Relaxed surfaces of HfY4N5 (P-3m1)

Miller indices refer to the conventional cell with roughly a = 3.4 Å, c = 41.8 Å. A slab's termination, or an adsorbate's site, needn't be the most stable one. Unless it was free, the lattice is the bulk crystal's, which may come from another functional.

A (0 1 -1 10) slab (15 Hf, 75 N and 60 Y atoms), relaxed in r2SCAN with the first 30 atoms held:
150
Lattice="3.4031 0 0 0 51.083 0 0 0 25.4701" pbc="T T F"
N 0 30.971 12.52
N 0 34.456 12.464
Y 1.702 22.279 12.646
N 0 24.034 12.609
Y 1.702 25.733 12.612
N 0 27.501 12.566
Y 1.702 29.185 12.579
Y 1.702 32.631 12.551
Hf 1.702 36.002 12.575
N 0 13.639 12.735
Y 1.702 15.367 12.717
N 0 17.103 12.694
Y 1.702 18.823 12.682
N 0 20.568 12.652
N 0 37.58 12.663
Hf 1.702 39.181 12.735
Y 1.702 5 12.824
N 0 6.71 12.818
Y 1.702 8.455 12.789
N 0 10.175 12.777
Y 1.702 11.911 12.753
N 0 40.782 12.807
Y 1.702 1.545 12.858
N 0 3.245 12.861
Hf 1.702 42.359 12.896
Y 1.702 45.731 12.92
Y 1.702 49.176 12.891
N 0 50.861 12.904
N 0 43.906 13.006
N 0 47.39 12.95
Y 1.702 25.747 7.749
N 0 27.67 7.748
Y 1.702 18.796 7.823
N 0 20.579 7.837
Y 1.702 22.265 7.784
N 0 24.097 7.789
Y 1.702 29.261 7.752
N 0 31.387 7.834
Y 1.702 8.415 7.94
Y 1.702 11.872 7.901
N 0 13.609 7.923
Y 1.702 15.332 7.862
N 0 17.088 7.882
Y 1.702 1.515 8.019
N 0 3.222 8.043
Y 1.702 4.962 7.979
N 0 6.677 8.004
N 0 10.14 7.964
Hf 1.702 32.81 8.041
N 0 34.457 8.039
N 0 37.573 8.121
Y 1.702 45.749 8.104
N 0 47.414 8.111
Y 1.702 49.164 8.059
N 0 50.856 8.079
Hf 1.702 36.043 8.232
Y 1.702 42.364 8.172
N 0 43.982 8.165
N 0 40.609 8.298
Hf 1.702 39.109 8.377
N 1.702 22.308 10.138
N 1.702 25.795 10.086
Y 0 27.493 10.134
N 1.702 29.292 10.059
N 1.702 32.818 10.115
N 1.702 15.359 10.233
Y 0 17.087 10.238
N 1.702 18.83 10.188
Y 0 20.552 10.199
Y 0 24.021 10.16
Y 0 30.952 10.177
N 1.702 8.432 10.318
Y 0 10.166 10.316
N 1.702 11.893 10.276
Y 0 13.625 10.277
Hf 0 34.41 10.302
N 1.702 35.971 10.338
N 1.702 1.52 10.405
Y 0 3.256 10.394
N 1.702 4.974 10.362
Y 0 6.71 10.355
Hf 0 37.568 10.447
N 1.702 49.154 10.442
Y 0 50.891 10.435
N 1.702 39.159 10.483
Y 0 44.05 10.534
N 1.702 45.713 10.472
Y 0 47.457 10.476
Hf 0 40.751 10.56
N 1.702 42.261 10.564
Y 0 34.312 14.936
N 1.702 36.101 14.907
Hf 0 37.61 14.91
Y 0 27.47 15.035
N 1.702 29.207 15.028
Y 0 30.905 14.994
N 1.702 32.649 14.998
N 1.702 39.202 14.987
Hf 0 40.794 15.023
Y 0 20.569 15.115
N 1.702 22.305 15.108
Y 0 24.022 15.076
N 1.702 25.759 15.065
N 1.702 42.39 15.132
Y 0 10.192 15.232
N 1.702 11.919 15.237
Y 0 13.653 15.193
N 1.702 15.385 15.194
Y 0 17.112 15.155
N 1.702 18.847 15.152
Hf 0 43.951 15.168
Y 0 3.257 15.31
N 1.702 4.97 15.332
Y 0 6.727 15.271
N 1.702 8.449 15.282
Y 0 47.409 15.293
Y 0 50.869 15.336
N 1.702 1.483 15.384
N 1.702 45.544 15.356
N 1.702 49.07 15.411
Hf 1.702 39.252 17.094
N 0 37.752 17.172
Hf 1.702 42.318 17.238
N 0 34.38 17.305
Y 1.702 35.998 17.298
N 0 40.788 17.349
N 0 24.057 17.427
N 0 27.505 17.391
Y 1.702 29.198 17.411
N 0 30.947 17.359
Y 1.702 32.612 17.366
N 0 43.905 17.431
Hf 1.702 45.551 17.429
N 0 13.669 17.547
N 0 17.138 17.507
Y 1.702 18.863 17.531
N 0 20.601 17.467
Y 1.702 22.317 17.491
Y 1.702 25.763 17.451
N 0 6.699 17.633
Y 1.702 8.483 17.647
N 0 10.191 17.589
Y 1.702 11.946 17.608
Y 1.702 15.406 17.569
N 0 46.974 17.637
Y 1.702 1.532 17.721
N 0 3.182 17.681
Y 1.702 5.013 17.686
Y 1.702 49.1 17.718
N 0 50.692 17.722
